Relaxed point defects in SrBaCuH4F (Ama2)

Each is one defect in a periodic cell, named by the atoms that it adds and removes. Nearby atoms may have rearranged, and its site needn't be the most stable one. Unless it was free, the lattice is the bulk crystal's, which may come from another functional.

Cu in place of one F atom (Ba8Cu9F7H32Sr8, charge -4), loosely relaxed in r2SCAN+rVV10:
64
Lattice="0 6.927 6.9016 -7.4539 -6.927 2.3005 7.4539 -6.927 2.3005" pbc="T T T"
H 0.625 -2.062 1.576
F -5.636 -5.394 1.858
F 1.664 -5.457 2.135
Ba -1.795 -2.946 2.059
Cu 1.824 -1.286 2.343
Sr -3.767 -6.918 2.381
H 4.281 -4.818 3.594
H 0.64 -9.207 3.715
H 3.159 -9.074 3.773
H -3.063 -4.695 3.822
H 6.78 -4.718 3.812
H -1.927 1.367 3.777
H -0.561 -4.674 3.889
H 1.795 -1.391 3.928
H -4.214 -8.847 4.13
H -1.792 -7.074 4.107
H 5.59 -7.106 4.085
H 1.705 -6.792 4.133
H -5.612 -6.687 4.171
Ba -5.608 -3.98 4.159
F -1.88 -1.642 4.337
Cu 1.84 -8.349 4.417
Ba 1.964 -3.982 4.413
Ba -1.801 -9.935 4.466
Cu -1.821 -5.511 4.503
Cu 5.516 -5.548 4.475
Sr -0.049 0.048 4.694
H -4.274 -1.973 5.854
H 1.957 -8.364 6.004
H -1.746 -5.555 6.106
H -3.151 2.061 6.087
H 0.559 -2.207 6.27
H 1.936 0.119 6.378
H 3.155 -2.4 6.477
F 1.776 -5.357 6.604
H -1.846 -0.18 6.563
F -2.028 -8.544 6.677
Ba -2.159 -3.099 6.667
Ba 5.942 -3.11 6.735
Cu -5.584 -1.589 6.729
H -0.572 2.223 6.708
Sr 0.002 -7.041 6.828
Cu -5.884 -4.264 6.809
Cu 1.888 -1.437 6.817
Sr 3.705 -6.915 6.865
Sr -3.76 -6.795 6.866
Cu -1.949 1.39 6.916
Ba 2.222 3.073 7.123
H 0.668 -9.116 8.047
H -5.383 -1.507 8.334
H -3.063 -4.952 8.447
H 1.818 -1.383 8.424
H -0.554 -4.632 8.509
H -2.081 1.433 8.504
H 1.747 -6.891 8.716
H -1.548 -7.12 8.837
Ba 1.913 -3.937 8.879
F -2.055 -1.746 8.948
F 5.519 -1.658 8.925
Cu -1.739 -5.549 9.129
Sr -7.433 -0.116 9.067
Sr -0.127 -0.088 9.085
Sr 3.728 0.029 9.123
H -1.741 -5.518 10.723

Cu in place of one F atom (Ba8Cu9F7H32Sr8, charge -1, atomic moments summing to 0.3 μB), relaxed in r2SCAN+rVV10:
64
Lattice="0 6.927 6.9016 -7.4539 -6.927 2.3005 7.4539 -6.927 2.3005" pbc="T T T"
H 0.58 -2.105 1.663
H 3.153 -2.127 1.778
F -5.609 -5.365 1.853
Ba -1.844 -2.986 2.086
F 1.873 -5.39 2.204
Cu 1.841 -1.324 2.302
H 0.612 -9.152 3.839
H -3.097 -4.751 3.82
H -0.561 -4.761 3.815
H 4.303 -4.763 3.813
H 6.841 -4.745 3.85
H -1.932 1.393 3.774
H 3.14 -9.147 3.869
H 1.83 -1.363 3.895
Ba -5.576 -3.891 4.019
H -1.852 -7.102 4.108
H 5.58 -7.109 4.083
H 1.845 -6.768 4.142
H -5.59 -6.733 4.107
F -1.871 -1.673 4.33
Ba -1.837 -9.935 4.386
Cu 1.865 -8.321 4.443
Ba 1.874 -3.927 4.44
Cu 5.562 -5.551 4.47
Cu -1.83 -5.536 4.48
Sr -0.056 0.046 4.653
H -4.331 -2.075 5.872
H 1.877 -8.306 6.039
H -1.774 -5.518 6.082
H -3.12 2.178 6.15
H 0.556 -2.215 6.31
H 3.178 -2.229 6.343
H 1.87 0.169 6.367
H -1.944 -0.176 6.504
H -0.562 2.119 6.471
F -1.864 -8.604 6.624
F 1.86 -5.28 6.624
Cu -5.624 -4.34 6.681
Ba -2.103 -3.054 6.68
Ba 5.864 -3.064 6.666
Cu -5.591 -1.558 6.716
Sr 0.016 -6.945 6.849
Cu 1.864 -1.386 6.826
Sr -3.681 -6.887 6.914
Sr 3.717 -6.937 6.865
Cu -1.935 1.386 6.897
Ba 1.899 2.957 7.069
H 0.617 -8.994 8.143
H -5.589 -1.586 8.313
H 1.852 -1.378 8.432
H -0.598 -4.682 8.548
H -1.999 1.41 8.484
H 5.667 1.386 8.468
H 1.862 -6.858 8.738
H -3.147 -4.828 8.662
H -1.745 -7.101 8.774
Ba 1.889 -3.92 8.892
F -1.943 -1.724 8.938
F 5.636 -1.734 8.916
Sr -7.439 -0.056 9.135
Sr 3.766 -0.057 9.144
Sr -0.056 -0.038 9.138
Cu -1.806 -5.549 9.175
Sr -3.76 -0.052 9.163

Cu in place of one F atom (Ba8Cu9F7H32Sr8, charge -3, atomic moments summing to 0.4 μB), loosely relaxed in r2SCAN+rVV10:
64
Lattice="0 6.927 6.9016 -7.4539 -6.927 2.3005 7.4539 -6.927 2.3005" pbc="T T T"
H 0.608 -2.052 1.558
F -5.631 -5.364 1.874
Ba -1.794 -2.973 2.062
F 1.692 -5.467 2.159
Cu 1.803 -1.286 2.331
Sr -3.783 -6.939 2.36
H 0.625 -9.151 3.715
H 4.3 -4.821 3.709
H 3.162 -9.11 3.81
H -3.072 -4.697 3.835
H -0.552 -4.717 3.844
H -1.938 1.365 3.776
H 6.806 -4.696 3.852
H 1.748 -1.379 3.919
H -1.814 -7.081 4.1
H 5.602 -7.112 4.07
H 1.814 -6.783 4.142
H -4.246 -8.893 4.166
H -5.616 -6.682 4.179
Ba -5.592 -3.949 4.158
F -1.868 -1.649 4.32
Ba -1.832 -9.945 4.442
Cu 1.853 -8.345 4.423
Ba 1.95 -3.964 4.385
Cu 5.558 -5.558 4.474
Cu -1.819 -5.516 4.483
Sr -0.06 0.072 4.706
H -4.303 -2.01 5.837
H 1.906 -8.349 6.013
H -1.755 -5.544 6.087
H -3.136 2.107 6.098
H 0.558 -2.227 6.301
H 3.17 -2.338 6.41
H 1.911 0.131 6.369
H -1.893 -0.187 6.546
F 1.826 -5.319 6.606
F -1.959 -8.563 6.656
Ba -2.16 -3.095 6.667
Ba 5.941 -3.112 6.701
Cu -5.58 -1.564 6.716
H -0.561 2.166 6.688
Sr 0.009 -6.992 6.83
Cu -5.751 -4.311 6.78
Cu 1.883 -1.426 6.815
Sr -3.73 -6.851 6.876
Sr 3.708 -6.933 6.851
Cu -1.965 1.38 6.915
Ba 2.174 3.032 7.127
H 0.648 -9.027 8.076
H -5.476 -1.535 8.319
H 1.844 -1.379 8.422
H 5.687 1.398 8.439
H -3.087 -4.957 8.466
H -0.579 -4.635 8.544
H -2.095 1.421 8.502
H 1.8 -6.861 8.721
H -1.567 -7.128 8.832
Ba 1.906 -3.926 8.882
F -2.063 -1.747 8.943
F 5.548 -1.689 8.91
Cu -1.765 -5.565 9.144
Sr -0.118 -0.079 9.078
Sr 3.733 0.024 9.129
Sr 0.009 -7.009 11.383

Cu in place of one H atom (Ba8Cu9F8H31Sr8, charge +2), loosely relaxed in r2SCAN+rVV10:
64
Lattice="0 6.927 6.9016 -7.4539 -6.927 2.3005 7.4539 -6.927 2.3005" pbc="T T T"
H 0.472 -1.433 1.274
Cu -0.361 -0.185 1.89
F -5.56 -5.413 2.043
F 1.931 -5.134 2.091
Ba -1.867 -3.026 2.101
Cu 1.758 -1.414 2.245
Sr 0.132 -6.941 2.319
Sr 3.796 -6.865 2.312
H -4.402 -8.906 3.822
H -3.166 -4.821 3.799
H 1.785 -1.276 3.791
H 0.582 -9.122 3.86
H 4.427 -4.626 3.914
H -1.919 1.456 3.941
H 3.133 -9.186 4.001
H 7.066 -5.451 4.034
H -0.586 -4.708 4.033
H -1.81 -7.086 4.131
H 1.914 -6.799 4.217
Ba -5.628 -4.009 4.342
F 1.865 1.577 4.301
Ba -1.894 -9.827 4.355
H 5.383 -7.165 4.379
F -1.782 -1.67 4.385
Cu 1.849 -8.384 4.546
Cu -1.903 -5.534 4.511
Ba 1.891 -3.933 4.465
Cu 5.492 -5.508 4.662
Sr 3.761 0.002 4.661
Sr -0.043 0.034 4.898
H -4.265 -2.274 5.905
H 1.757 -8.437 6.138
H -1.951 -5.497 6.108
H 3.135 -2.111 6.092
H -0.585 2.207 6.138
H 0.621 -2.145 6.353
H -6.854 -2.285 6.484
H -2.088 -0.057 6.515
H 1.898 0.196 6.563
H -3.059 2.486 6.628
Ba 1.861 2.972 6.643
F -1.836 -8.622 6.651
Sr -0.02 -6.889 6.703
F 1.933 -5.249 6.66
Ba -1.874 -3.001 6.684
Ba 5.514 -2.957 6.743
Cu -5.424 -1.544 6.707
Sr 3.694 -7.034 6.807
Cu 1.945 -1.38 6.884
Cu -1.828 1.492 6.878
H -5.261 -1.482 8.299
H -3.167 -4.729 8.411
H -0.531 -4.844 8.501
H 2.06 -1.434 8.468
H -1.578 1.446 8.457
H 1.792 -6.89 8.666
H -1.793 -7.041 8.767
F -1.764 -1.666 8.92
F 5.657 -1.569 8.935
Ba 1.869 -3.92 9.008
Sr -3.543 0.06 8.973
Cu -1.912 -5.446 9.084
Sr 0.094 -6.973 10.601
H -1.849 -5.416 10.685

Cu in place of one H atom (Ba8Cu9F8H31Sr8, charge +1, atomic moments summing to 0.3 μB), loosely relaxed in r2SCAN+rVV10:
64
Lattice="0 6.927 6.9016 -7.4539 -6.927 2.3005 7.4539 -6.927 2.3005" pbc="T T T"
H 0.429 -1.517 1.38
Cu -0.214 -0.034 1.888
F -5.543 -5.348 1.951
F 1.932 -5.225 2.099
Ba -1.816 -3.002 2.097
Cu 1.794 -1.282 2.236
Sr 3.812 -6.891 2.325
H 0.599 -9.125 3.785
H -3.127 -4.793 3.805
H 1.735 -1.363 3.81
H -4.393 -8.956 3.915
H 6.986 -5.262 3.935
H 4.374 -4.692 3.879
H -1.939 1.452 3.916
H 3.164 -9.141 4.005
H -0.569 -4.691 4.022
H -1.734 -7.077 4.17
H 1.884 -6.814 4.242
H 5.492 -7.143 4.336
Ba -1.853 -9.86 4.367
Ba -5.597 -4.092 4.361
Ba 1.898 -3.923 4.442
F -1.794 -1.672 4.377
F 1.854 1.646 4.401
Cu 1.834 -8.404 4.544
Cu -1.872 -5.513 4.521
Cu 5.496 -5.5 4.634
Sr 3.714 -0.009 4.59
Sr -0.042 0.024 4.877
H -4.279 -2.276 5.862
H 1.698 -8.488 6.128
H -1.952 -5.48 6.117
H 3.132 -2.128 6.104
H -0.587 2.188 6.166
H 0.606 -2.17 6.401
H -6.859 -2.282 6.504
H -2.112 -0.057 6.489
F -1.865 -8.623 6.637
H 1.882 0.184 6.55
H -3.03 2.524 6.602
Sr -0.043 -6.896 6.715
F 1.925 -5.276 6.654
Ba -1.9 -2.958 6.693
Ba 5.521 -2.955 6.72
Cu -5.42 -1.551 6.697
Ba 1.842 2.993 6.713
Sr 3.686 -7.062 6.774
Cu 1.94 -1.385 6.881
Cu -1.85 1.477 6.889
H -5.216 -1.493 8.284
H -3.17 -4.722 8.432
H -0.542 -4.822 8.501
H 2.068 -1.423 8.467
H -1.623 1.428 8.472
H 1.775 -6.903 8.648
H -1.783 -7.053 8.746
F -1.803 -1.664 8.945
F 5.656 -1.586 8.921
Ba 1.882 -3.904 8.96
Cu -1.913 -5.468 9.073
Sr -3.587 0.062 9.108
Sr 0.111 -0.043 9.209
Sr 0.119 -6.988 10.638
H -1.848 -5.448 10.675

Cu in place of one Ba atom (Ba7Cu9F8H32Sr8, charge -1), loosely relaxed in r2SCAN+rVV10:
64
Lattice="0 6.927 6.9016 -7.4539 -6.927 2.3005 7.4539 -6.927 2.3005" pbc="T T T"
Sr 0.002 0.121 0.123
H 3.141 -2.305 1.739
H 0.551 -2.32 1.823
F -5.599 -5.367 1.894
F 1.846 -5.383 2.164
Ba -2.088 -2.955 2.176
Cu 1.857 -1.471 2.27
Sr -3.783 -6.833 2.423
H 3.116 -8.946 3.549
H 0.595 -9.002 3.717
H -0.535 -4.741 3.826
H 4.248 -4.74 3.825
H 1.915 -1.388 3.88
H -3.139 -4.804 4.038
H 6.829 -4.767 4.02
H 5.439 -7.065 4.214
H -5.617 -6.865 4.167
H -1.733 -7.065 4.264
F -1.832 -1.581 4.347
Ba 1.859 -3.888 4.407
F 1.837 1.751 4.445
Ba -1.719 -9.916 4.461
Cu -1.773 -5.473 4.525
Cu 5.483 -5.485 4.524
Sr 0.03 0.123 4.46
Cu 1.911 -8.57 4.613
Cu -5.536 -2.487 4.746
H 1.87 -6.99 4.762
H 2.273 -9.825 5.578
H -4.374 -2.107 6.006
H -1.742 -5.385 6.125
H 5.497 -5.415 6.124
H 0.557 -2.149 6.192
H -0.588 2.204 6.191
H -3.104 2.255 6.193
H 3.118 -2.307 6.405
H -1.869 -0.109 6.419
H 1.952 0.161 6.448
F -1.939 -8.512 6.643
F 1.835 -5.192 6.647
Ba 5.734 -2.916 6.649
Ba -1.953 -2.903 6.675
Sr -0.01 -6.862 6.81
Sr 3.727 -6.84 6.838
Sr -3.751 -6.739 6.752
Cu 1.84 -1.388 6.822
Cu -5.609 -1.345 6.814
Cu -1.86 1.435 6.833
Ba 1.862 2.923 6.806
H 0.692 -9.042 8.167
H -5.676 -1.473 8.373
H 1.786 -1.377 8.422
H -1.874 1.453 8.43
H 5.574 1.456 8.411
H -3.158 -4.7 8.466
H -0.645 -4.595 8.538
H -1.852 -7.01 8.696
H 1.846 -6.741 8.663
Ba 1.839 -3.929 8.989
F -1.975 -1.62 8.977
F 5.687 -1.637 8.951
Cu -1.886 -5.464 9.112
Sr 3.748 -0.033 9.098
Sr -0.05 -0.034 9.194

One interstitial H atom (Ba16Cu16F16H65Sr16, charge -1), relaxed in r2SCAN+rVV10:
129
Lattice="-7.4539 -6.927 6.9016 7.4539 -6.927 6.9016 0 13.854 4.6011" pbc="T T T"
H -0.579 2.135 1.632
Cu 1.944 -1.414 2.171
H 2.057 -1.422 3.77
H -1.85 1.425 3.858
H -0.594 9.121 3.897
H 0.608 4.688 4.022
F 1.952 1.695 4.317
Ba 1.676 -3.879 4.411
F -3.225 -2.284 4.371
H -0.496 -2.297 4.362
Sr 0.112 0.021 4.446
Ba -1.867 3.934 4.368
Cu 1.888 5.527 4.543
H -1.873 -5.508 6.08
H 3.165 -2.15 6.144
H -1.858 -0.177 6.112
H -3.143 2.156 6.119
H -0.582 2.159 6.148
H 1.959 5.505 6.137
H -1.873 8.366 6.141
H 5.587 -5.496 6.169
H 4.327 2.233 6.182
H 0.64 11.63 6.216
H 1.797 0.122 6.426
F -5.602 -5.283 6.613
F 1.87 -5.277 6.613
Ba -1.865 -2.941 6.558
F -1.867 5.213 6.615
Ba 5.594 -2.956 6.701
Cu -1.869 1.34 6.72
Ba 1.865 2.974 6.679
F 1.858 8.598 6.658
H 0.682 -2.368 6.795
H -4.424 -2.411 6.864
Cu -5.687 -1.405 6.907
Cu 1.964 -1.398 6.898
Sr 0.003 6.889 6.861
Sr 3.732 6.979 6.928
Ba -1.858 10.87 6.858
H -1.879 1.308 8.314
H -3.143 -4.78 8.426
H -0.595 -4.766 8.421
H 5.59 1.521 8.429
H -3.16 8.817 8.394
H -0.594 8.865 8.401
H -5.848 -1.377 8.501
H 2.101 -1.379 8.493
H -4.327 4.706 8.495
H 0.604 4.703 8.494
H 3.146 4.728 8.467
H 4.302 -4.786 8.559
H 4.294 9.166 8.578
H -1.862 -7.079 8.734
H -5.622 -6.772 8.736
H 1.875 -6.763 8.725
H 1.847 7.049 8.74
H -1.838 6.614 8.783
H 5.581 -7.129 8.895
Ba -5.547 -3.92 8.942
Ba 1.808 -3.916 8.934
F -1.862 -1.667 8.875
F -5.598 1.667 8.93
F 1.866 1.67 8.927
Cu 1.75 -8.332 9.05
F 5.588 -1.642 8.96
Ba -1.86 3.89 8.968
Ba 5.59 4.016 9.043
Cu -1.864 -5.509 9.086
Sr -3.774 -0.067 9.107
Sr 0.037 -0.056 9.1
Cu -5.606 5.487 9.124
Cu 1.88 5.488 9.123
Cu -1.867 8.185 9.106
Cu 5.594 -5.544 9.172
Sr 3.774 0.071 9.23
Sr 7.398 0.074 9.24
H 1.646 -8.352 10.649
H -1.861 -5.442 10.685
H -4.312 -2.139 10.728
H 0.581 -2.135 10.705
H -3.138 2.138 10.714
H -0.588 2.138 10.713
H -5.619 5.469 10.714
H 1.892 5.47 10.712
H 4.317 2.19 10.778
H 3.114 -2.233 10.913
H -1.863 -0.166 10.996
H 5.586 -0.129 11.082
H -5.631 0.156 11.053
H 1.899 0.156 11.05
F 1.782 -5.23 11.212
F -1.873 5.208 11.223
Ba 2.053 -10.805 11.317
F -1.861 -8.56 11.272
Sr 3.623 -6.905 11.318
Ba -1.858 -2.911 11.285
Ba -5.573 2.957 11.305
Ba 1.849 2.955 11.304
F 5.589 5.276 11.308
Cu 1.828 -1.401 11.436
Cu -1.863 1.389 11.38
Sr -3.726 6.905 11.43
Sr -0.01 6.906 11.413
Sr -3.686 -6.897 11.5
Sr -0.036 -6.895 11.505
Cu 5.583 1.441 11.46
Sr 3.711 6.921 11.486
H -4.271 4.773 12.946
H 0.529 4.777 12.908
H 0.568 -9.072 13.039
H 1.753 -1.432 13.029
H -1.864 1.467 12.978
H -0.589 -4.7 13.085
H 3.074 4.72 13.114
H 1.967 -6.822 13.319
H -1.862 -7.02 13.389
Ba 1.874 -3.963 13.583
F -1.864 -1.623 13.559
F 1.863 1.674 13.562
Ba -1.86 4.001 13.631
Cu -1.86 -5.451 13.742
Sr 3.716 -0.044 13.759
Sr -0.008 0.052 13.828
H 0.586 -2.21 15.373
H -0.561 2.237 15.484
H 1.869 0.119 15.639
H -1.861 -0.108 15.681
Cu -1.862 1.456 16.069
Sr 0.009 -0.006 18.387
